Relaxed point defects in Mg3SbN (Pm-3m)

Each is one defect in a periodic cell, named by the atoms that it adds and removes. Nearby atoms may have rearranged, and its site needn't be the most stable one. Unless it was free, the lattice is the bulk crystal's, which may come from another functional.

Na in place of one Mg atom (Mg29N10NaSb10, charge +1), relaxed in r2SCAN:
50
Lattice="-8.6879 0 -4.344 0 -8.6879 -4.344 -4.344 0 8.6879" pbc="T T T"
Mg -8.582 -6.593 -6.44
Sb -8.424 -4.433 -4.386
Sb -4.263 -8.644 -4.297
Sb -4.234 -4.374 -4.278
Mg -6.345 -2.223 -4.213
Sb -8.507 -0.238 -4.205
Mg -6.351 -6.535 -3.998
N -10.696 -6.507 -2.154
Mg -10.732 -8.677 -2.102
Mg -2.02 -8.669 -2.091
Mg -8.595 -6.525 -2.078
Mg -2.027 -4.357 -2.05
Mg -10.775 -4.313 -2.102
Mg -8.547 -2.231 -2.072
Mg -6.367 -8.665 -1.998
Na -4.186 -6.527 -2.042
N -1.908 -6.507 -2.043
Mg -6.352 -4.428 -1.995
N -6.391 -2.328 -2.001
Mg -4.207 -2.239 -1.993
N -2.067 -2.173 -2.043
Mg -6.382 -0.256 -2.038
N -6.546 -6.541 -1.944
Mg -10.695 -6.582 -0.06
Sb -8.467 -0.009 0.045
Mg -2.066 -6.524 0.059
Mg -2.025 -2.189 0.087
Mg -10.668 -2.119 0.067
Sb -8.619 -8.642 0.227
Mg -6.294 -6.534 0.163
Sb -8.684 -4.414 0.198
Sb -4.215 -4.319 0.16
Mg -6.381 -2.186 0.161
N -1.992 -2.174 2.217
Mg -4.198 -2.125 2.239
N -6.238 -6.507 2.347
Mg -6.318 -4.304 2.33
Mg -10.681 -4.113 2.259
N -10.655 -2.063 2.283
Mg -8.527 -2.126 2.306
N -6.403 -2.132 2.31
Mg -8.298 -6.512 2.389
Mg -4.132 -6.523 2.459
Sb -4.185 -4.053 4.44
Mg -6.105 -6.521 4.531
Mg -6.417 -2.155 4.495
Sb -4.191 -0.065 4.46
N -3.936 -6.139 4.626
Mg -4.191 -2.14 6.639
Mg -6.317 -0.016 6.681

Na in place of one Mg atom (Mg29N10NaSb10, atomic moments summing to 0.3 μB), loosely relaxed in r2SCAN:
50
Lattice="-8.6879 0 -4.344 0 -8.6879 -4.344 -4.344 0 8.6879" pbc="T T T"
Mg -8.537 -6.567 -6.487
Sb -4.234 -8.662 -4.283
Sb -8.459 -4.416 -4.321
Sb -4.215 -4.379 -4.259
Mg -6.34 -2.214 -4.206
Sb -8.513 -0.223 -4.203
Mg -6.358 -6.539 -4.052
Mg -2.002 -8.672 -2.092
N -10.701 -6.522 -2.132
Mg -8.595 -6.522 -2.064
Na -4.171 -6.535 -2.05
Mg -10.75 -4.316 -2.093
Mg -8.544 -2.241 -2.072
Mg -6.37 -8.667 -2.007
N -6.535 -6.535 -1.976
N -1.877 -6.51 -2.045
Mg -6.369 -4.411 -2.001
Mg -2.017 -4.356 -2.05
N -6.384 -2.294 -1.999
Mg -4.207 -2.239 -1.991
N -2.066 -2.174 -2.036
Mg -6.37 -0.203 -2.028
Mg -10.737 -6.573 -0.023
Sb -8.464 -0.016 0.049
Mg -6.32 -6.535 0.146
Mg -2.027 -6.523 0.066
Mg -2.025 -2.181 0.104
Mg -10.653 -2.128 0.082
Sb -8.596 -8.652 0.216
Sb -8.652 -4.392 0.188
Sb -4.207 -4.345 0.175
Mg -6.381 -2.187 0.16
N -1.997 -2.169 2.244
Mg -4.192 -2.116 2.238
N -6.287 -6.508 2.327
Mg -6.333 -4.306 2.331
Mg -10.674 -4.159 2.273
N -10.646 -2.095 2.291
Mg -8.522 -2.126 2.303
N -6.398 -2.135 2.305
Mg -10.72 -0.009 2.255
Mg -8.366 -6.522 2.385
Mg -4.16 -6.528 2.437
Sb -4.177 -4.029 4.448
Mg -6.117 -6.529 4.513
N -4.013 -6.126 4.537
Mg -6.424 -2.158 4.493
Sb -4.178 -0.065 4.468
Mg -4.187 -2.151 6.659
Mg -6.332 -0.016 6.675

Na in place of one Mg atom (Mg59N20NaSb20, charge -1), relaxed in r2SCAN:
100
Lattice="4.344 8.6879 8.6879 8.6879 -4.344 8.6879 4.344 8.6879 -8.6879" pbc="T T T"
Mg 6.54 10.864 -4.378
Mg 6.519 6.527 -4.349
Sb 4.347 8.671 -4.33
Mg 6.516 4.344 -2.179
Mg 4.347 6.526 -2.189
N 6.523 6.519 -2.181
Mg 8.69 6.518 -2.171
Mg 6.516 8.694 -2.188
N 6.516 10.866 -2.189
Mg 8.686 10.859 -2.174
Mg 2.196 2.176 0.034
Sb 8.67 4.329 -0.016
Sb 4.362 4.359 -0.017
Mg 6.499 6.518 -0.013
Mg 10.836 6.513 0.035
Sb 8.655 8.699 -0.008
Mg 10.858 10.849 0.005
Mg 6.511 10.862 -0.011
Sb 8.688 13.028 0.007
Mg 2.197 0.033 2.172
N 2.359 2.173 2.171
Mg 4.42 2.167 2.172
N 6.546 2.169 2.172
Mg 8.699 2.176 2.172
N 10.86 2.181 2.173
Mg 2.194 4.312 2.172
Mg 6.516 4.344 2.172
Mg 10.838 4.376 2.173
Mg 4.333 6.512 2.172
N 6.485 6.519 2.173
Mg 8.611 6.521 2.172
N 10.673 6.516 2.172
Na 13.032 6.516 2.172
Mg 6.496 8.696 2.173
Mg 10.835 8.655 2.172
N 6.511 10.865 2.173
Mg 8.682 10.854 2.173
N 10.853 10.852 2.173
Mg 6.522 13.037 2.172
Mg 10.86 13.032 2.172
Mg 8.691 15.238 2.172
N 10.867 15.213 2.173
Sb 8.694 -0.006 4.345
Mg 10.863 2.179 4.345
Mg 10.836 6.512 4.31
Mg 10.857 10.849 4.339
Sb 8.69 13.03 4.338
Sb 13.03 13.033 4.338
Sb 4.377 -0.011 4.352
Mg 6.533 2.171 4.357
Sb 8.67 4.329 4.36
Sb 4.362 4.359 4.359
Mg 6.499 6.518 4.358
Sb 8.656 8.698 4.352
Sb 13.029 8.706 4.358
Mg 6.511 10.862 4.355
N 6.516 -2.178 6.534
Mg 6.516 -0.005 6.531
Mg 10.857 0.002 6.527
N 6.509 2.17 6.525
Mg 8.686 2.162 6.534
N 10.86 2.172 6.516
Mg 6.516 4.344 6.524
Mg 10.863 4.343 6.505
Mg 4.347 6.526 6.533
N 6.523 6.519 6.525
Mg 8.69 6.518 6.514
N 10.86 6.51 6.499
Mg 13.032 6.516 6.473
Mg 6.516 8.693 6.531
Mg 10.86 8.682 6.501
Mg 15.201 8.69 6.505
Mg 13.029 10.849 6.499
N 6.516 10.866 6.534
Mg 8.686 10.858 6.517
N 10.853 10.857 6.507
N 15.204 10.86 6.516
Mg 15.206 13.03 6.527
Mg 8.688 -2.172 6.56
Sb 8.685 0.018 8.674
Mg 10.857 2.165 8.688
Sb 8.689 4.35 8.696
Sb 13.025 4.351 8.688
Mg 6.519 6.528 8.693
Mg 10.866 6.515 8.677
Sb 4.347 8.671 8.675
Sb 8.722 8.678 8.68
Sb 13.04 8.681 8.688
Mg 10.877 10.858 8.675
Mg 15.207 10.867 8.688
Mg 8.685 2.138 10.86
N 10.86 2.163 10.861
Mg 10.854 4.339 10.861
Mg 8.694 6.522 10.86
N 10.866 6.511 10.861
Mg 13.032 6.516 10.86
Mg 10.88 8.68 10.86
Mg 10.857 2.166 13.033
Sb 13.026 4.351 13.034
Mg 10.865 6.514 13.043

Na in place of one Mg atom (Mg29N10NaSb10, charge -1), relaxed in HSE06:
50
Lattice="-8.6879 0 -4.344 0 -8.6879 -4.344 -4.344 0 8.6879" pbc="T T T"
Mg -6.484 -8.657 -6.525
Na -8.684 -6.515 -6.52
Mg -6.507 -6.514 -4.388
Mg -2.173 -6.515 -4.309
Sb -8.689 -4.33 -4.333
Mg -2.195 -8.658 -2.172
N -10.855 -6.515 -2.175
Mg -8.693 -6.515 -2.204
N -6.535 -6.513 -2.191
Mg -4.414 -6.514 -2.19
N -2.356 -6.515 -2.172
Mg -2.196 -4.372 -2.17
Mg -10.851 -4.338 -2.172
Mg -6.536 -4.328 -2.188
N -6.504 -2.153 -2.186
Mg -4.34 -2.17 -2.176
N -2.175 -2.188 -2.166
Mg -8.682 -2.148 -2.187
Mg -10.825 -6.516 0.023
Mg -6.513 -6.515 -0.005
Mg -2.199 -6.513 -0.031
Sb -8.663 -4.332 -0.016
Sb -4.362 -4.336 0.004
Mg -10.857 -2.171 -0.004
Mg -6.512 -2.164 -0.009
Mg -2.167 -2.172 0.003
Sb -8.689 -0.016 0.01
Sb -4.338 -0.024 -0.001
N -10.668 -6.514 2.164
Mg -8.61 -6.516 2.181
N -6.49 -6.516 2.182
Mg -4.331 -6.514 2.196
Mg -10.83 -4.371 2.164
Mg -6.493 -4.334 2.175
N -10.858 -2.182 2.162
Mg -8.684 -2.168 2.159
N -6.512 -2.171 2.168
Mg -4.341 -2.174 2.177
N -2.168 -2.159 2.173
Mg -10.861 -0.004 2.164
Mg -6.531 -0.007 2.161
Sb -8.685 -4.316 4.338
Sb -4.334 -4.325 4.327
Mg -10.858 -2.17 4.333
Mg -6.512 -2.177 4.345
Sb -8.664 -0.006 4.33
Sb -4.363 -0.01 4.352
Mg -4.343 -2.194 6.523
Mg -6.49 -0.013 6.523
Sb -4.336 -0.011 8.668

Na in place of one Mg atom (Mg29N10NaSb10, atomic moments summing to 0.6 μB), relaxed in HSE06:
50
Lattice="-8.6879 0 -4.344 0 -8.6879 -4.344 -4.344 0 8.6879" pbc="T T T"
Mg -6.49 -8.655 -6.531
Na -8.686 -6.513 -6.524
Mg -6.513 -6.514 -4.386
Mg -2.174 -6.513 -4.317
Sb -8.69 -4.33 -4.337
Mg -2.198 -8.657 -2.175
N -10.857 -6.514 -2.179
Mg -8.695 -6.513 -2.207
N -6.537 -6.512 -2.189
Mg -4.417 -6.51 -2.192
N -2.359 -6.512 -2.174
Mg -2.197 -4.37 -2.173
Mg -6.534 -4.327 -2.188
N -6.509 -2.151 -2.191
Mg -4.344 -2.169 -2.18
N -2.18 -2.186 -2.17
Mg -8.687 -2.143 -2.191
Mg -10.827 -6.515 0.013
Mg -6.515 -6.513 -0.008
Mg -2.204 -6.513 -0.026
Sb -8.672 -4.329 -0.022
Sb -4.36 -4.333 0.003
Mg -10.86 -2.168 -0.009
Mg -6.514 -2.162 -0.013
Mg -2.173 -2.169 -0.001
Sb -8.689 -0.015 0.002
Sb -4.345 -0.015 -0.004
N -10.668 -6.514 2.16
Mg -8.611 -6.517 2.175
N -6.491 -6.514 2.173
Mg -4.333 -6.514 2.19
Mg -10.835 -4.37 2.159
Mg -6.5 -4.334 2.167
Mg -2.169 -4.338 2.167
N -10.86 -2.184 2.159
Mg -8.688 -2.168 2.154
N -6.516 -2.17 2.164
Mg -4.345 -2.168 2.172
N -2.174 -2.156 2.167
Mg -10.862 -0.002 2.16
Mg -6.53 -0.005 2.16
Sb -8.687 -4.324 4.329
Sb -4.341 -4.324 4.324
Mg -10.859 -2.168 4.327
Mg -6.516 -2.175 4.34
Sb -8.668 -0.005 4.326
Sb -4.362 -0.008 4.35
Mg -4.346 -2.195 6.519
Mg -6.497 -0.011 6.517
Sb -4.344 -0.008 8.665

Na in place of one Mg atom (Mg29N10NaSb10, charge +1), relaxed in HSE06:
50
Lattice="-8.6879 0 -4.344 0 -8.6879 -4.344 -4.344 0 8.6879" pbc="T T T"
Mg -8.599 -6.585 -6.445
Sb -8.413 -4.455 -4.397
Sb -4.275 -8.645 -4.309
Sb -4.241 -4.379 -4.275
Mg -6.352 -2.227 -4.212
Sb -8.513 -0.232 -4.207
Mg -6.352 -6.541 -3.977
N -10.699 -6.508 -2.164
Mg -10.74 -8.675 -2.104
Mg -2.021 -8.674 -2.106
Mg -8.597 -6.521 -2.075
Na -4.191 -6.534 -2.053
N -1.919 -6.51 -2.052
Mg -2.029 -4.355 -2.056
Mg -10.781 -4.315 -2.102
Mg -8.55 -2.241 -2.083
Mg -6.363 -8.667 -1.991
Mg -6.356 -4.434 -1.987
N -6.402 -2.348 -1.993
Mg -4.213 -2.245 -1.987
N -2.074 -2.173 -2.042
Mg -6.385 -0.285 -2.043
N -6.552 -6.544 -1.93
Mg -10.699 -6.57 -0.075
Sb -8.451 -0.002 0.023
Mg -2.067 -6.524 0.052
Mg -2.021 -2.185 0.084
Mg -10.665 -2.116 0.063
Sb -8.632 -8.63 0.24
Mg -6.284 -6.538 0.171
Sb -8.684 -4.418 0.211
Sb -4.212 -4.319 0.163
Mg -6.384 -2.192 0.167
N -1.993 -2.181 2.211
Mg -4.199 -2.124 2.236
Mg -6.308 -4.299 2.346
Mg -10.684 -4.09 2.251
Mg -8.526 -2.121 2.308
N -6.408 -2.128 2.316
N -10.643 -2.046 2.281
Mg -8.272 -6.51 2.397
N -6.223 -6.504 2.352
Mg -4.131 -6.524 2.465
Sb -4.168 -4.04 4.449
Mg -6.094 -6.524 4.528
Mg -6.419 -2.159 4.5
Sb -4.183 -0.076 4.452
N -3.931 -6.1 4.629
Mg -4.19 -2.138 6.641
Mg -6.312 -0.017 6.684
